Relaxed point defects in Pd2Pt3 (R-3m)

Each is one defect in a periodic cell, named by the atoms that it adds and removes. Nearby atoms may have rearranged, and its site needn't be the most stable one. Unless it was free, the lattice is the bulk crystal's, which may come from another functional.

One interstitial B atom (BPd24Pt36, net moment 4.1 μB), relaxed in r2SCAN with the lattice free:
61
Lattice="0.0002 -9.6024 -0.0129 8.3158 -4.8013 0.0129 1.4124 0.8155 11.474" pbc="T T T"
Pt 4.162 -7.202 0.006
Pt 8.336 -12.798 2.295
Pt 4.168 -10.396 2.308
Pt 6.941 -10.408 2.312
Pt 2.79 -7.994 2.309
Pt 5.557 -8.011 2.302
Pt 8.325 -8.013 2.304
Pt 1.399 -5.599 2.308
Pt 4.159 -5.589 2.303
Pt 6.938 -5.599 2.279
Pt 2.775 -3.191 2.312
Pt 5.541 -3.191 2.304
Pt 1.402 -0.788 2.295
Pd 5.552 -11.186 4.595
Pd 8.336 -11.188 4.601
Pd 1.416 -8.787 4.575
Pd 4.167 -8.805 4.597
Pd 6.945 -8.818 4.591
Pd 2.775 -6.396 4.597
Pd 5.506 -6.426 4.554
Pd 8.383 -6.429 4.557
Pd 1.406 -4.006 4.595
Pd 4.153 -3.984 4.591
Pd 6.941 -3.933 4.557
Pd 2.796 -1.594 4.601
B 6.945 -5.595 5.737
Pd 6.945 -11.975 6.871
Pd 2.798 -9.596 6.851
Pd 5.554 -9.604 6.86
Pd 8.338 -9.606 6.866
Pd 6.948 -7.258 6.918
Pd 1.407 -7.186 6.851
Pd 4.157 -7.204 6.873
Pd 2.777 -4.795 6.86
Pd 5.506 -4.761 6.918
Pd 8.383 -4.765 6.92
Pd 1.42 -2.405 6.871
Pd 4.167 -2.383 6.866
Pt 4.175 -10.392 9.141
Pt 6.948 -10.384 9.15
Pt 2.784 -7.997 9.14
Pt 1.405 -5.596 9.141
Pt 2.799 -3.198 9.15
Pt 8.332 -12.782 9.159
Pt 5.553 -7.994 9.167
Pt 8.348 -7.999 9.17
Pt 4.171 -5.601 9.167
Pt 6.951 -5.591 9.195
Pt 5.565 -3.178 9.17
Pt 1.414 -0.8 9.159
Pt 5.563 -11.174 11.461
Pt 8.341 -11.186 11.469
Pt 4.183 -8.783 11.461
Pt 6.961 -8.791 11.467
Pt 2.803 -6.393 11.461
Pt 8.35 -6.398 11.474
Pt 1.423 -4.002 11.461
Pt 4.185 -3.983 11.467
Pt 6.952 -3.977 11.474
Pt 2.801 -1.59 11.469
Pt 1.412 0.813 11.455
